Crystal record: Cs2BaSrSb2 (Pmma)

This crystal was built from RbSrSb (P4/nmm; itself a constructed crystal) by replacing Rb by Cs, then making a 2 + 2 superlattice of Sr and Ba (110) planes (on the ordered crystal's own axes).

How was it computed?
Our DFT code relaxed the cell in HSE06, with our DFT code's soft PAW datasets, plane waves to 420 eV, Gaussian smearing of 0.02 eV. A copy was also relaxed with r2SCAN (our DFT code) and the machine-learned potential PET-OMAD-S.

Computing times, on virtual CPUs of a shared AMD EPYC server
Method | k-points | One run
HSE06 (our DFT code) | 3×3×1 | 84 s on 6 CPUs
r2SCAN (our DFT code) | 3×3×1 | 62 s on 4 CPUs
mBEEF (VASP) | 3×3×1 | not given
mBJ (VASP) | 3×3×1 | not given
DD-r2SCANH (VASP) | 2×1×1 | not given
PET-OMAD-S | n/a | under 1 s on 1 CPU
One run is the wall time to compute the 24-atom cell from scratch, at fixed geometry with those k-points, plus any analysis of its bands, orbitals and charges, which differs between methods. One run of DD-r2SCANH (VASP) leaves out the run for its permittivity.

Spin-orbit coupling is left out of the properties listed below, though the crystal holds Sb.

Where are the atoms?
data_Cs2BaSrSb2
_symmetry_space_group_name_H-M 'Pmma'
_symmetry_Int_Tables_number 51
_cell_length_a 8.261
_cell_length_b 16.611
_cell_length_c 8.9
_cell_angle_alpha 90
_cell_angle_beta 90
_cell_angle_gamma 90
loop_
_atom_site_label
_atom_site_fract_x
_atom_site_fract_y
_atom_site_fract_z
Cs1 0.25 0 0.3744
Cs2 0.25 0.5 0.3708
Cs3 0.25 0.2577 0.6272
Ba1 0 0.1285 0
Sr1 0 0.3788 0
Sb1 0.75 0 0.2033
Sb2 0.75 0.5 0.1898
Sb3 0.25 0.2593 0.1958

What is known of its stability?
At 0 K, PBEsol in our DFT code finds a vibration that is very soft or unstable.

What does the calculation predict?
Method | Band gap (eV) | Formation energy (eV/atom) | Volume per atom (Å³) | Harmonic-mean electron mass (m_e)
HSE06 | 1.65 | −0.902 | 50.89 | 0.247
r2SCAN | 1.55 | −0.992 | 50.82 | 0.271
PET-OMAD-S | n/a | −0.786 | 48.37 | n/a

mBJ in the program VASP disagrees on the harmonic-mean electron mass, giving 1.467 m_e. Local-orbital LDA in the program SIESTA disagrees on the band gap, giving 0.88 eV.